Relaxed structures from a DFT study of these cases:
- WF6 adsorbed on a full inhibitor layer of aniline (bound by aniline + OH* → C6H6N* + H2O; 4.5 per nm²) on amorphous Al2O3 with 7.2 OH per nm²
- the reaction [C6H6N]* + WF6 → F* + [C6H6N]WF5 at a full inhibitor layer of aniline (bound by aniline + OH* → C6H6N* + H2O; 4.5 per nm²) on amorphous Al2O3 with 7.2 OH per nm²
- the reaction WF6 → WF5* + F* at a full inhibitor layer of aniline (bound by aniline + OH* → C6H6N* + H2O; 4.5 per nm²) on amorphous Al2O3 with 7.2 OH per nm²
- the reaction O-H* + WF6 → O-WF5* + HF at a full inhibitor layer of aniline (bound by aniline + OH* → C6H6N* + H2O; 4.5 per nm²) on amorphous Al2O3 with 7.2 OH per nm²
- WF6 adsorbed on a full inhibitor layer of aniline (bound by aniline + OH* → C6H6N* + H2O; 4.5 per nm²), less one molecule per cell, on amorphous Al2O3 with 7.2 OH per nm²
- the reaction [C6H6N]* + WF6 → F* + [C6H6N]WF5 at a full inhibitor layer of aniline (bound by aniline + OH* → C6H6N* + H2O; 4.5 per nm²), less one molecule per cell, on amorphous Al2O3 with 7.2 OH per nm²
- the reaction O-H* + WF6 → O-WF5* + HF at a full inhibitor layer of aniline (bound by aniline + OH* → C6H6N* + H2O; 4.5 per nm²), less one molecule per cell, on amorphous Al2O3 with 7.2 OH per nm²
- the reaction WF6 → WF5* + F* at a full inhibitor layer of aniline (bound by aniline + OH* → C6H6N* + H2O; 4.5 per nm²), less one molecule per cell, on amorphous Al2O3 with 7.2 OH per nm²

They can include metastable forms and reference structures, such as a clean host or a free molecule. Learned potentials proposed many of the starting structures, and made any amorphous part.

A slab (Al36C30F6H39N5O56W), relaxed in r2SCAN+rVV10 with the first 52 atoms held:
173
Lattice="10.3634 0 0 -0.0736 10.699 0 0 0 32.5" pbc="T T F"
H 0.559 4.656 6
H 9.607 0.713 6.199
H 5.632 10.403 6.731
O 0.467 5.129 6.829
O 9.748 10.666 6.761
H 9.216 6.821 7.071
O 5.081 10.394 7.52
H 5.85 3.325 7.611
H 1.074 0.032 7.696
O 8.667 6.339 7.703
O 9.895 2.857 7.856
O 7.309 9.059 7.923
O 7.394 1.112 8.008
O 5.21 2.731 8.013
O 2.407 3.369 8.13
Al 9.449 4.684 8.081
Al 1.776 5.05 8.104
O 2.843 6.349 8.106
Al 8.641 10.293 8.097
O 1.708 0.529 8.281
Al 1.059 2.227 8.485
Al 5.694 1.061 8.626
O 7.882 4.029 8.639
O 9.609 8.793 8.656
Al 8.473 2.212 8.85
Al 5.698 9.097 8.78
Al 8.071 7.672 8.858
O 3.776 9.044 9.201
Al 3.864 3.176 9.336
O 0.419 4.942 9.326
O 9.387 0.712 9.424
Al 3.141 7.388 9.432
O 4.031 1.361 9.509
O 6.329 7.542 9.528
Al 2.936 10.63 9.5
O 5.972 10.427 9.972
Al 6.879 4.149 10.114
O 0.801 2.328 10.245
O 5.134 4.168 10.174
Al 10.305 8.272 10.16
O 1.593 7.613 10.329
O 9.011 7.104 10.36
O 7.605 2.534 10.503
O 2.728 4.054 10.619
Al 0.226 0.58 10.739
O 4.096 6.629 10.674
Al 0.954 4.024 10.781
O 1.936 10.629 10.955
O 7.274 5.504 11.122
Al 5.875 6.843 11.183
O 9.971 9.604 11.252
Al 4.009 4.947 11.604
Al 5.904 10.106 11.625
Al 8.888 5.955 11.682
O 9.993 4.572 11.841
Al 8.063 1.781 12.043
Al 2.023 7.244 12.066
O 9.725 1.206 12.242
O 6.43 8.486 12.2
O 4.428 10.561 12.488
O 6.898 0.563 12.56
O 2.469 5.612 12.574
O 0.298 7.391 12.63
Al 2.591 10.409 12.639
O 4.573 3.492 12.655
O 5.192 5.992 12.699
Al 10.159 9.094 12.898
O 2.707 8.599 12.992
O 7.809 3.127 13.129
O 2.391 1.393 13.294
O 8.626 5.901 13.495
Al 6.119 3.359 13.592
O 0.889 10.231 13.605
Al 0.423 1.204 13.722
Al 3.644 2.482 13.743
O 0.442 2.971 13.717
Al 9.571 4.271 13.675
Al 7.152 8.552 13.887
Al 5.518 0.234 13.986
O 8.898 8.563 13.969
H 1.219 3.318 14.17
Al 2.266 5.462 14.347
O 5.244 1.913 14.409
O 0.536 5.409 14.448
Al 9.98 6.951 14.421
Al 5.154 6.141 14.578
O 6.216 4.638 14.729
O 6.59 7.174 14.743
O 2.886 3.778 14.78
O 3.435 6.738 14.76
O 6.844 10.119 14.83
Al 2.846 8.414 14.856
O 4.172 9.833 14.866
Al 7.662 5.607 15.061
O 1.013 7.947 15.102
O 9.594 1.171 15.233
O 8.768 4.102 15.358
H 4.184 9.919 15.836
Al 8.202 0.165 15.857
F 2.797 1.62 15.899
H 0.882 8.16 16.034
N 8.854 6.728 16.068
H 6.83 2.236 16.166
F 0.796 3.238 16.158
H 8.392 7.632 16.178
Al 9.265 2.697 16.258
F 5.085 5.903 16.38
F 2.246 5.182 16.52
F 4.462 3.084 16.747
N 2.67 9.042 16.733
H 2.187 9.939 16.736
N 7.542 1.797 16.755
W 2.662 3.344 16.756
N 8.747 9.646 17.073
H 9.747 9.544 17.2
H 1.241 1.167 17.29
H 6.111 9.436 17.286
C 9.102 6.302 17.417
H 0.87 6.489 17.351
H 3.966 6.853 17.548
H 6.113 3.889 17.61
H 6.998 6.087 17.823
C 0.014 6.257 17.963
C 2.662 8.514 18.008
C 1.593 1.814 18.086
C 7.147 2.074 18.118
N 9.786 2.856 18.13
C 8.004 6.014 18.234
C 6.647 9.26 18.215
C 8.049 9.253 18.212
H 3.483 0.745 18.325
C 3.408 7.362 18.327
C 6.367 3.195 18.398
F 2.916 4.077 18.436
H 9.145 3.389 18.716
C 2.741 1.352 18.833
C 0.512 2.513 18.786
H 1.296 9.967 18.829
H 8.363 0.563 19.034
C 1.948 9.132 19.056
C 7.645 1.346 19.197
C 0.2 5.933 19.302
H 9.795 8.901 19.419
C 8.712 8.958 19.412
C 5.946 9.087 19.399
H 4.867 9.159 19.392
C 8.188 5.725 19.579
C 3.509 6.939 19.641
C 5.935 3.453 19.694
H 1.205 5.907 19.702
H 5.285 4.303 19.866
H 4.127 6.076 19.858
C 2.893 1.687 20.143
C 9.468 5.686 20.118
C 0.702 2.774 20.176
H 7.328 5.559 20.212
C 2.074 8.708 20.369
C 7.26 1.637 20.498
C 8 8.743 20.579
C 6.611 8.826 20.591
H 3.772 1.371 20.689
H 10.265 3.26 20.718
C 2.877 7.617 20.683
C 1.849 2.384 20.808
C 6.364 2.669 20.755
H 1.527 9.229 21.149
H 9.607 5.487 21.175
H 7.662 1.035 21.305
H 8.541 8.512 21.491
H 6.051 8.685 21.508
H 2.987 7.287 21.709
H 6.037 2.879 21.766
H 1.956 2.588 21.867

A slab (Al36C30H39N5O56), relaxed in r2SCAN+rVV10 with the first 52 atoms held:
166
Lattice="10.3634 0 0 -0.0736 10.699 0 0 0 30" pbc="T T F"
H 0.559 4.656 6
H 9.607 0.713 6.199
H 5.632 10.403 6.731
O 0.467 5.129 6.829
O 9.748 10.666 6.761
H 9.216 6.821 7.071
O 5.081 10.394 7.52
H 5.85 3.325 7.611
H 1.074 0.032 7.696
O 8.667 6.339 7.703
O 9.895 2.857 7.856
O 7.309 9.059 7.923
O 7.394 1.112 8.008
O 5.21 2.731 8.013
O 2.407 3.369 8.13
Al 9.449 4.684 8.081
Al 1.776 5.05 8.104
O 2.843 6.349 8.106
Al 8.641 10.293 8.097
O 1.708 0.529 8.281
Al 1.059 2.227 8.485
Al 5.694 1.061 8.626
O 7.882 4.029 8.639
O 9.609 8.793 8.656
Al 8.473 2.212 8.85
Al 5.698 9.097 8.78
Al 8.071 7.672 8.858
O 3.776 9.044 9.201
Al 3.864 3.176 9.336
O 0.419 4.942 9.326
O 9.387 0.712 9.424
Al 3.141 7.388 9.432
O 4.031 1.361 9.509
O 6.329 7.542 9.528
Al 2.936 10.63 9.5
O 5.972 10.427 9.972
Al 6.879 4.149 10.114
O 0.801 2.328 10.245
O 5.134 4.168 10.174
Al 10.305 8.272 10.16
O 1.593 7.613 10.329
O 9.011 7.104 10.36
O 7.605 2.534 10.503
O 2.728 4.054 10.619
Al 0.226 0.58 10.739
O 4.096 6.629 10.674
Al 0.954 4.024 10.781
O 1.936 10.629 10.955
O 7.274 5.504 11.122
Al 5.875 6.843 11.183
O 9.971 9.604 11.252
Al 4.009 4.947 11.604
Al 5.873 10.113 11.639
Al 8.887 5.943 11.703
O 10.077 4.598 11.931
Al 8.001 1.816 12.093
Al 2.013 7.281 12.095
O 9.707 1.274 12.201
O 6.385 8.468 12.218
O 4.393 10.569 12.512
O 6.872 0.539 12.591
O 2.495 5.646 12.59
O 5.252 5.95 12.606
O 0.318 7.448 12.694
Al 2.565 10.4 12.678
O 4.411 3.617 12.847
Al 10.115 9.14 12.901
O 7.537 3.116 13.146
O 2.786 8.544 13.071
O 2.336 1.424 13.363
O 8.662 5.962 13.51
O 0.91 10.242 13.5
Al 0.408 1.238 13.695
Al 5.967 3.396 13.758
Al 9.769 4.401 13.793
Al 3.497 2.55 13.894
Al 7.12 8.586 13.908
Al 5.446 0.263 14.023
O 8.871 8.611 13.997
O 0.2 2.912 14.173
Al 2.307 5.382 14.328
Al 5.181 6.193 14.302
O 5.097 1.932 14.508
Al 10.009 7.068 14.498
O 0.615 5.542 14.588
O 6.519 7.197 14.774
O 6.738 10.092 14.849
O 6.057 4.75 14.912
O 3.539 6.584 14.862
Al 2.929 8.345 14.95
O 4.062 9.907 14.935
O 2.738 3.761 15
O 9.578 0.867 15.051
Al 7.68 5.62 15.079
O 1.071 8.081 15.193
O 8.725 4.174 15.302
H 2.001 3.42 15.594
Al 8.195 0.087 15.816
Al 9.498 2.606 15.753
H 7.08 2.273 15.916
H 4.211 9.896 15.899
N 8.857 6.78 16.077
H 1.006 8.141 16.156
H 8.446 7.705 16.257
N 7.752 1.823 16.536
N 0.571 3.023 16.901
N 3.057 8.57 16.869
H 0.55 4.038 17.006
H 4.623 6.358 16.955
N 8.629 9.59 17.093
H 5.267 2.567 17.154
H 2.582 9.406 17.207
H 9.627 9.437 17.179
C 9.104 6.253 17.398
H 0.841 6.74 17.534
H 7.041 5.671 17.613
H 6.017 9.751 17.557
H 0.385 0.482 17.722
C 7.22 1.998 17.854
C 4.176 6.638 17.897
C 5.887 2.365 18.024
C -0.031 6.336 18.04
C 3.343 7.767 17.968
C 1.076 2.484 18.083
C 8.02 5.709 18.09
C 7.993 9.339 18.311
C 0.894 1.136 18.424
C 6.606 9.483 18.431
H 1.999 4.314 18.728
H 9.045 1.482 18.858
H 5.12 5.029 18.932
C 8.007 1.759 18.976
C 1.763 3.293 19.002
C 4.473 5.894 19.03
C 2.82 8.086 19.234
C 5.344 2.446 19.299
H 2.183 8.959 19.319
H 4.301 2.707 19.407
C 8.149 5.257 19.392
C 0.093 5.911 19.361
H 9.789 8.805 19.357
C 8.719 8.961 19.445
C 1.241 0.672 19.688
C 5.983 9.314 19.656
H 4.915 9.463 19.73
H 7.296 4.827 19.901
H 1.048 6.012 19.857
C 9.376 5.366 20.036
H 0.923 10.354 19.964
C 7.46 1.843 20.248
C 2.104 2.824 20.259
C 3.968 6.241 20.277
C 6.123 2.18 20.418
C 3.138 7.353 20.365
C 1.828 1.511 20.626
C 8.086 8.761 20.662
C 6.714 8.948 20.781
H 2.596 3.497 20.954
H 8.089 1.629 21.105
H 9.489 5.019 21.055
H 4.229 5.667 21.158
H 2.728 7.655 21.323
H 5.686 2.225 21.409
H 8.673 8.457 21.521
H 2.074 1.146 21.615
H 6.216 8.803 21.732

A molecule (C6F5H6NW), relaxed in r2SCAN+rVV10:
19
C6F5H6NW
N 0.719 0.258 -1.028
C -0.003 0.446 0.144
C -0.634 -0.627 0.789
C -1.344 -0.401 1.956
C -1.439 0.877 2.497
C -0.813 1.943 1.859
C -0.1 1.733 0.693
H 1.123 1.135 -1.349
H -0.566 -1.624 0.379
H -1.828 -1.234 2.449
H -1.996 1.041 3.41
H -0.88 2.941 2.272
H 0.388 2.563 0.193
W 1.159 -1.254 -2.19
F 1.552 -2.75 -3.242
F 0.774 -0.272 -3.716
F -0.59 -1.853 -2.057
F 2.903 -0.645 -2.361
F 1.574 -2.277 -0.698

A slab (Al36C24F6H34N4O57W), relaxed in r2SCAN+rVV10 with the first 52 atoms held:
162
Lattice="10.3634 0 0 -0.0736 10.699 0 0 0 32.5" pbc="T T F"
H 0.559 4.656 6
H 9.607 0.713 6.199
H 5.632 10.403 6.731
O 0.467 5.129 6.829
O 9.748 10.666 6.761
H 9.216 6.821 7.071
O 5.081 10.394 7.52
H 5.85 3.325 7.611
H 1.074 0.032 7.696
O 8.667 6.339 7.703
O 9.895 2.857 7.856
O 7.309 9.059 7.923
O 7.394 1.112 8.008
O 5.21 2.731 8.013
O 2.407 3.369 8.13
Al 9.449 4.684 8.081
Al 1.776 5.05 8.104
O 2.843 6.349 8.106
Al 8.641 10.293 8.097
O 1.708 0.529 8.281
Al 1.059 2.227 8.485
Al 5.694 1.061 8.626
O 7.882 4.029 8.639
O 9.609 8.793 8.656
Al 8.473 2.212 8.85
Al 5.698 9.097 8.78
Al 8.071 7.672 8.858
O 3.776 9.044 9.201
Al 3.864 3.176 9.336
O 0.419 4.942 9.326
O 9.387 0.712 9.424
Al 3.141 7.388 9.432
O 4.031 1.361 9.509
O 6.329 7.542 9.528
Al 2.936 10.63 9.5
O 5.972 10.427 9.972
Al 6.879 4.149 10.114
O 0.801 2.328 10.245
O 5.134 4.168 10.174
Al 10.305 8.272 10.16
O 1.593 7.613 10.329
O 9.011 7.104 10.36
O 7.605 2.534 10.503
O 2.728 4.054 10.619
Al 0.226 0.58 10.739
O 4.096 6.629 10.674
Al 0.954 4.024 10.781
O 1.936 10.629 10.955
O 7.274 5.504 11.122
Al 5.875 6.843 11.183
O 9.971 9.604 11.252
Al 4.009 4.947 11.604
Al 5.887 10.112 11.636
Al 8.893 5.923 11.699
O 10.061 4.542 11.955
Al 8.015 1.8 12.094
Al 1.999 7.294 12.079
O 9.731 1.292 12.237
O 6.366 8.447 12.2
O 2.468 5.663 12.545
O 4.387 10.54 12.473
O 6.882 0.534 12.593
O 5.241 5.959 12.614
O 0.29 7.443 12.682
Al 2.547 10.396 12.716
O 4.483 3.586 12.76
Al 10.088 9.147 12.9
O 2.754 8.532 13.083
O 7.608 3.106 13.184
O 2.278 1.445 13.252
O 8.62 5.916 13.504
O 0.877 10.22 13.571
Al 5.991 3.383 13.733
Al 0.367 1.196 13.79
Al 3.493 2.538 13.751
Al 9.677 4.331 13.824
Al 7.072 8.532 13.881
O 8.816 8.607 13.948
Al 5.336 0.237 14.014
Al 2.247 5.419 14.273
Al 5.142 6.168 14.313
O 0.168 2.87 14.396
Al 9.964 7.039 14.439
O 5.07 1.928 14.457
O 0.545 5.496 14.546
O 2.557 3.724 14.695
H 1.609 3.338 14.75
O 3.499 6.56 14.843
O 6.498 7.16 14.801
O 6.56 9.985 14.825
O 3.74 10.106 14.844
O 6.042 4.732 14.892
O 9.32 0.839 15.012
Al 2.863 8.358 14.972
Al 7.653 5.647 15.098
O 1.012 7.996 15.222
O 8.64 4.16 15.373
H 6.913 2.068 15.719
H 3.559 10.571 15.679
Al 9.219 2.513 15.801
Al 7.931 10.659 15.808
O 8.876 6.757 15.919
F 1.52 1.199 15.975
H 0.916 8.006 16.185
H 8.615 7.629 16.308
N 7.468 1.691 16.492
N 3.139 8.468 16.822
H 0.565 3.667 16.926
N 8.505 9.351 16.983
H 6.084 8.231 17.146
F 3.49 0.85 17.173
H 6.705 4.133 17.223
H 3.686 5.844 17.196
H 3.227 9.396 17.215
H 9.475 9.557 17.207
N 0.08 2.855 17.318
F 2.706 3.11 17.264
C 6.674 2.036 17.653
W 1.852 1.566 17.841
H 9.953 5.417 17.758
C 2.648 7.627 17.83
C 6.334 3.367 17.888
C 3.016 6.274 17.931
F 0.397 0.394 17.972
C 6.584 8.341 18.103
C 7.862 8.914 18.161
H 6.442 0.017 18.351
C 9.697 3.396 18.436
C 6.215 1.059 18.526
C 9.532 4.774 18.524
C 1.798 8.131 18.834
H 1.485 9.164 18.777
C 5.556 3.713 18.979
C 2.61 5.509 19.018
H 2.944 4.486 19.087
F 2.446 0.439 19.204
H 5.323 4.757 19.154
H 4.933 7.542 19.203
H 9.254 1.49 19.346
C 5.93 7.961 19.27
F 1.61 2.596 19.357
C 9.148 2.566 19.413
C 8.474 9.057 19.412
H 9.463 9.498 19.469
C 5.434 1.406 19.623
C 8.823 5.324 19.582
H 8.692 6.398 19.632
C 5.095 2.732 19.852
C 1.401 7.359 19.916
C 1.814 6.039 20.024
H 5.075 0.623 20.281
C 8.477 3.126 20.488
C 6.538 8.123 20.511
C 8.308 4.504 20.576
C 7.816 8.669 20.571
H 4.481 3.002 20.704
H 0.761 7.797 20.675
H 1.503 5.423 20.858
H 8.059 2.476 21.247
H 7.762 4.936 21.406
H 6.021 7.829 21.416
H 8.307 8.8 21.529

A slab (Al36C24F6H34N4O57W), relaxed in r2SCAN+rVV10 with the first 52 atoms held:
162
Lattice="10.3634 0 0 -0.0736 10.699 0 0 0 32.5" pbc="T T F"
H 0.559 4.656 6
H 9.607 0.713 6.199
H 5.632 10.403 6.731
O 0.467 5.129 6.829
O 9.748 10.666 6.761
H 9.216 6.821 7.071
O 5.081 10.394 7.52
H 5.85 3.325 7.611
H 1.074 0.032 7.696
O 8.667 6.339 7.703
O 9.895 2.857 7.856
O 7.309 9.059 7.923
O 7.394 1.112 8.008
O 5.21 2.731 8.013
O 2.407 3.369 8.13
Al 9.449 4.684 8.081
Al 1.776 5.05 8.104
O 2.843 6.349 8.106
Al 8.641 10.293 8.097
O 1.708 0.529 8.281
Al 1.059 2.227 8.485
Al 5.694 1.061 8.626
O 7.882 4.029 8.639
O 9.609 8.793 8.656
Al 8.473 2.212 8.85
Al 5.698 9.097 8.78
Al 8.071 7.672 8.858
O 3.776 9.044 9.201
Al 3.864 3.176 9.336
O 0.419 4.942 9.326
O 9.387 0.712 9.424
Al 3.141 7.388 9.432
O 4.031 1.361 9.509
O 6.329 7.542 9.528
Al 2.936 10.63 9.5
O 5.972 10.427 9.972
Al 6.879 4.149 10.114
O 0.801 2.328 10.245
O 5.134 4.168 10.174
Al 10.305 8.272 10.16
O 1.593 7.613 10.329
O 9.011 7.104 10.36
O 7.605 2.534 10.503
O 2.728 4.054 10.619
Al 0.226 0.58 10.739
O 4.096 6.629 10.674
Al 0.954 4.024 10.781
O 1.936 10.629 10.955
O 7.274 5.504 11.122
Al 5.875 6.843 11.183
O 9.971 9.604 11.252
Al 4.009 4.947 11.604
Al 5.891 10.11 11.634
Al 8.891 5.921 11.699
O 10.061 4.545 11.955
Al 8.015 1.8 12.095
Al 2.002 7.299 12.079
O 9.729 1.289 12.235
O 6.367 8.444 12.195
O 2.465 5.665 12.537
O 4.389 10.541 12.461
O 6.883 0.532 12.597
O 5.239 5.963 12.616
O 0.299 7.456 12.697
Al 2.551 10.404 12.731
O 4.479 3.591 12.756
Al 10.083 9.157 12.903
O 2.758 8.533 13.087
O 2.266 1.459 13.237
O 7.603 3.109 13.178
O 8.622 5.921 13.502
O 0.875 10.224 13.581
Al 3.486 2.543 13.743
Al 5.988 3.391 13.727
Al 0.358 1.201 13.793
Al 9.672 4.335 13.826
Al 7.067 8.528 13.875
O 8.811 8.613 13.948
Al 5.329 0.247 14.005
Al 2.246 5.416 14.261
Al 5.134 6.17 14.318
O 5.066 1.936 14.447
O 0.147 2.87 14.399
Al 9.973 7.045 14.442
O 0.546 5.499 14.547
O 2.556 3.726 14.693
H 1.615 3.34 14.771
O 3.491 6.556 14.845
O 6.497 7.159 14.802
O 6.529 9.97 14.823
O 3.673 10.174 14.8
O 6.038 4.736 14.887
O 9.283 0.838 14.996
Al 2.857 8.371 14.968
Al 7.651 5.653 15.098
O 1.03 7.999 15.256
O 8.62 4.162 15.369
H 3.415 10.666 15.597
H 6.85 2.037 15.716
Al 9.17 2.503 15.786
Al 7.909 10.644 15.801
O 8.884 6.759 15.912
F 1.506 1.228 15.967
H 0.927 7.979 16.219
H 8.635 7.636 16.299
N 7.411 1.662 16.485
N 3.254 8.557 16.785
H 0.45 3.672 16.941
H 2.233 6.033 16.945
N 8.546 9.344 16.955
H 6.225 3.978 17.08
H 3.759 9.385 17.071
H 9.514 9.598 17.136
F 3.471 1.009 17.207
H 6.272 7.988 17.186
N -0.013 2.839 17.315
F 2.548 3.226 17.293
C 6.584 1.941 17.642
W 1.79 1.614 17.85
C 6.025 3.206 17.811
H 9.784 5.374 17.766
F 0.366 0.401 17.937
C 2.355 6.551 17.889
C 2.903 7.846 17.921
C 6.773 8.158 18.135
C 7.987 8.856 18.157
C 9.57 3.342 18.428
C 9.378 4.716 18.527
H 6.631 10.653 18.456
C 6.296 0.947 18.571
C 5.199 3.473 18.894
H 4.759 4.458 19.001
H 1.64 4.878 19.011
C 2.032 5.883 19.065
F 2.362 0.488 19.211
C 3.105 8.418 19.194
H 3.572 9.392 19.249
H 9.166 1.421 19.318
H 5.27 7.154 19.277
C 6.199 7.707 19.317
C 9.032 2.493 19.391
F 1.506 2.628 19.374
C 8.625 9.052 19.389
H 9.583 9.559 19.42
C 8.672 5.245 19.594
C 5.478 1.218 19.66
H 8.545 6.316 19.664
C 4.922 2.48 19.827
C 2.213 6.475 20.307
H 5.268 0.426 20.37
C 2.756 7.757 20.356
C 8.334 3.031 20.462
C 6.802 7.965 20.543
C 8.153 4.405 20.57
C 8.023 8.63 20.568
H 4.273 2.689 20.669
H 7.919 2.365 21.208
H 1.943 5.946 21.212
H 2.927 8.242 21.311
H 7.602 4.819 21.406
H 6.338 7.626 21.461
H 8.525 8.813 21.511

A slab (Al36C24H34N4O57), relaxed in r2SCAN+rVV10 with the first 52 atoms held:
155
Lattice="10.3634 0 0 -0.0736 10.699 0 0 0 30" pbc="T T F"
H 0.559 4.656 6
H 9.607 0.713 6.199
H 5.632 10.403 6.731
O 0.467 5.129 6.829
O 9.748 10.666 6.761
H 9.216 6.821 7.071
O 5.081 10.394 7.52
H 5.85 3.325 7.611
H 1.074 0.032 7.696
O 8.667 6.339 7.703
O 9.895 2.857 7.856
O 7.309 9.059 7.923
O 7.394 1.112 8.008
O 5.21 2.731 8.013
O 2.407 3.369 8.13
Al 9.449 4.684 8.081
Al 1.776 5.05 8.104
O 2.843 6.349 8.106
Al 8.641 10.293 8.097
O 1.708 0.529 8.281
Al 1.059 2.227 8.485
Al 5.694 1.061 8.626
O 7.882 4.029 8.639
O 9.609 8.793 8.656
Al 8.473 2.212 8.85
Al 5.698 9.097 8.78
Al 8.071 7.672 8.858
O 3.776 9.044 9.201
Al 3.864 3.176 9.336
O 0.419 4.942 9.326
O 9.387 0.712 9.424
Al 3.141 7.388 9.432
O 4.031 1.361 9.509
O 6.329 7.542 9.528
Al 2.936 10.63 9.5
O 5.972 10.427 9.972
Al 6.879 4.149 10.114
O 0.801 2.328 10.245
O 5.134 4.168 10.174
Al 10.305 8.272 10.16
O 1.593 7.613 10.329
O 9.011 7.104 10.36
O 7.605 2.534 10.503
O 2.728 4.054 10.619
Al 0.226 0.58 10.739
O 4.096 6.629 10.674
Al 0.954 4.024 10.781
O 1.936 10.629 10.955
O 7.274 5.504 11.122
Al 5.875 6.843 11.183
O 9.971 9.604 11.252
Al 4.009 4.947 11.604
Al 5.862 10.109 11.638
Al 8.901 5.921 11.706
O 10.064 4.531 11.953
Al 8.003 1.804 12.088
Al 1.997 7.282 12.077
O 9.723 1.304 12.223
O 6.358 8.457 12.22
O 4.374 10.56 12.509
O 6.86 0.543 12.582
O 2.491 5.663 12.567
O 5.243 5.959 12.618
O 0.28 7.411 12.639
Al 2.538 10.402 12.677
O 4.481 3.58 12.78
Al 10.105 9.117 12.897
O 2.729 8.554 13.067
O 7.604 3.11 13.167
O 2.315 1.416 13.348
O 8.621 5.895 13.507
O 0.877 10.23 13.537
Al 6.004 3.383 13.745
Al 0.344 1.199 13.758
Al 3.521 2.539 13.808
Al 9.7 4.311 13.834
Al 7.095 8.542 13.907
O 8.838 8.568 13.938
Al 5.421 0.232 14.019
Al 2.263 5.422 14.301
Al 5.16 6.186 14.318
O 0.226 2.86 14.405
Al 9.949 7.007 14.42
O 5.101 1.918 14.486
O 0.559 5.486 14.52
O 2.621 3.743 14.79
O 6.519 7.163 14.815
O 6.693 10.038 14.829
H 1.68 3.367 14.882
O 6.036 4.732 14.906
O 3.515 6.591 14.859
Al 2.85 8.351 14.949
O 4.076 9.847 14.928
O 9.412 0.828 15.029
Al 7.663 5.616 15.115
O 0.989 7.984 15.142
O 8.648 4.132 15.356
Al 9.297 2.523 15.839
Al 8.098 0.004 15.859
H 6.79 2.08 15.921
O 8.891 6.721 15.921
H 4.301 9.783 15.873
H 1.906 1.51 16.025
H 0.882 8.055 16.102
H 8.596 7.561 16.324
N 7.51 1.708 16.537
N 2.898 8.643 16.821
H 4.092 0.919 16.952
C 2.056 1.553 17.099
H 5.782 3.63 17.148
H 3.177 5.986 17.081
N 8.488 9.416 17.073
H 2.728 9.614 17.074
H 9.463 9.347 17.347
N 10.209 2.534 17.429
C 3.287 1.187 17.63
H 5.92 10.008 17.562
C 2.399 7.845 17.843
C 1.02 2.035 17.926
C 7.131 2.114 17.855
C 2.585 6.449 17.859
C 6.231 3.169 18.022
C 7.654 8.815 18.033
H 9.649 2.906 18.188
C 6.311 9.189 18.162
H 9.174 7.482 18.772
H 8.385 0.69 18.865
H 2.231 4.595 18.86
C 2.073 5.668 18.885
C 8.138 7.793 18.863
C 1.692 8.416 18.922
H 1.557 9.495 18.95
C 3.52 1.196 18.999
C 7.691 1.513 18.984
C 5.483 8.567 19.085
H 4.451 8.883 19.171
C 1.266 2.012 19.318
C 5.901 3.621 19.292
H 4.488 0.92 19.398
H 5.199 4.441 19.398
C 2.482 1.598 19.836
C 7.305 7.174 19.782
C 1.378 6.246 19.943
C 5.971 7.551 19.899
H 0.48 2.354 19.985
C 1.205 7.627 19.955
C 7.355 1.971 20.252
C 6.467 3.029 20.415
H 7.703 6.379 20.403
H 5.317 7.067 20.614
H 0.985 5.633 20.744
H 0.671 8.099 20.772
H 2.629 1.607 20.91
H 7.792 1.489 21.118
H 6.21 3.38 21.407
